Relaxed crystal structures

MoTc4Si3 (I4/mcm), relaxed in r2SCAN:
{"group": "I4/mcm", "cell": {"a": 9.436, "c": 4.831}, "sites": [["Mo", "4b", 0, 0.5, 0.25], ["Tc", "16k", 0.0731, 0.222, 0], ["Si", "4a", 0, 0, 0.25], ["Si", "8h", 0.1737, 0.6737, 0]]}

VTc4Si3 (I4/mcm), relaxed in r2SCAN:
{"group": "I4/mcm", "cell": {"a": 9.398, "c": 4.745}, "sites": [["V", "4b", 0, 0.5, 0.25], ["Tc", "16k", 0.0726, 0.2243, 0], ["Si", "4a", 0, 0, 0.25], ["Si", "8h", 0.17, 0.67, 0]]}

Tc5BeSi2 (I4/mcm), relaxed in r2SCAN:
{"group": "I4/mcm", "cell": {"a": 9.331, "c": 4.702}, "sites": [["Tc", "4b", 0, 0.5, 0.25], ["Tc", "16k", 0.0727, 0.2213, 0], ["Be", "4a", 0, 0, 0.25], ["Si", "8h", 0.1723, 0.6723, 0]]}

MoTc4BeSi2 (I4/mcm), relaxed in r2SCAN:
{"group": "I4/mcm", "cell": {"a": 9.365, "c": 4.73}, "sites": [["Mo", "4b", 0, 0.5, 0.25], ["Tc", "16k", 0.0711, 0.2209, 0], ["Be", "4a", 0, 0, 0.25], ["Si", "8h", 0.1754, 0.6754, 0]]}

CrTc4Si3 (I4/mcm), relaxed in r2SCAN:
{"group": "I4/mcm", "cell": {"a": 9.385, "c": 4.752}, "sites": [["Cr", "4b", 0, 0.5, 0.25], ["Tc", "16k", 0.073, 0.224, 0], ["Si", "4a", 0, 0, 0.25], ["Si", "8h", 0.169, 0.669, 0]]}

Mo4RuSi3 (I4/mcm), relaxed in r2SCAN:
{"group": "I4/mcm", "cell": {"a": 9.535, "c": 4.936}, "sites": [["Ru", "4b", 0, 0.5, 0.25], ["Mo", "16k", 0.0812, 0.2222, 0], ["Si", "4a", 0, 0, 0.25], ["Si", "8h", 0.1595, 0.6595, 0]]}

Mo5Si2As (I4/mcm), relaxed in r2SCAN:
{"group": "I4/mcm", "cell": {"a": 9.685, "c": 4.967}, "sites": [["Mo", "4b", 0, 0.5, 0.25], ["Mo", "16k", 0.0783, 0.2284, 0], ["As", "4a", 0, 0, 0.25], ["Si", "8h", 0.1663, 0.6663, 0]]}

NbTc4Si3 (I4/mcm), relaxed in r2SCAN:
{"group": "I4/mcm", "cell": {"a": 9.483, "c": 4.89}, "sites": [["Nb", "4b", 0, 0.5, 0.25], ["Tc", "16k", 0.0697, 0.2211, 0], ["Si", "4a", 0, 0, 0.25], ["Si", "8h", 0.1779, 0.6779, 0]]}

WTc4Si3 (I4/mcm), relaxed in r2SCAN:
{"group": "I4/mcm", "cell": {"a": 9.405, "c": 4.889}, "sites": [["W", "4b", 0, 0.5, 0.25], ["Tc", "16k", 0.0724, 0.2219, 0], ["Si", "4a", 0, 0, 0.25], ["Si", "8h", 0.1739, 0.6739, 0]]}

MoTc4AlSi2 (I4/mcm), relaxed in r2SCAN:
{"group": "I4/mcm", "cell": {"a": 9.511, "c": 4.852}, "sites": [["Mo", "4b", 0, 0.5, 0.25], ["Tc", "16k", 0.0717, 0.2287, 0], ["Al", "4a", 0, 0, 0.25], ["Si", "8h", 0.1752, 0.6752, 0]]}

MoTc4Si3 (C2/m), relaxed in r2SCAN:
{"group": "I2/m", "cell": {"a": 9.421, "b": 4.84, "c": 9.458, "beta": 90.19}, "sites": [["Mo", "4i", 0.0769, 0, 0.2264], ["Tc", "4i", 0.779, 0, 0.0754], ["Tc", "4i", 0.4254, 0, 0.7219], ["Tc", "4i", 0.7218, 0, 0.5762], ["Tc", "4h", 0, 0.2504, 0.5], ["Si", "4g", 0, 0.25, 0], ["Si", "4i", 0.1715, 0, 0.6675], ["Si", "4i", 0.3323, 0, 0.1663]]}

MoTc4Si3 (Cmcm), relaxed in r2SCAN:
{"group": "Cmcm", "cell": {"a": 12.306, "b": 7.088, "c": 4.981}, "sites": [["Mo", "4c", 0, 0.2307, 0.25], ["Tc", "8g", 0.1223, 0.8805, 0.25], ["Tc", "8e", 0.3357, 0, 0], ["Si", "4c", 0, 0.6102, 0.25], ["Si", "8g", 0.3007, 0.6969, 0.25]]}
